Relaxed structures from a DFT study of gaseous [LiF]2; name: lithium fluoride dimer

They can include metastable forms and fragments. An ion may have rearranged or come apart. Learned potentials proposed many of the starting structures.

The neutral form of (LiF)2 (2 F and 2 Li atoms, singlet), relaxed in ωB97X-D3(BJ):
4
pbc="F F F"
Li -0.549 0.922 0.3
F 0.71 0.705 -0.865
Li 0.549 -0.922 -0.299
F -0.71 -0.705 0.865

The cation of (LiF)2 (2 F and 2 Li atoms, charge +1, doublet), relaxed in ωB97X-D3(BJ):
4
pbc="F F F"
Li 0.828 -0.182 -1.326
F 0.815 -0.013 0.511
Li -0.825 0.185 1.327
F -0.818 0.01 -0.512
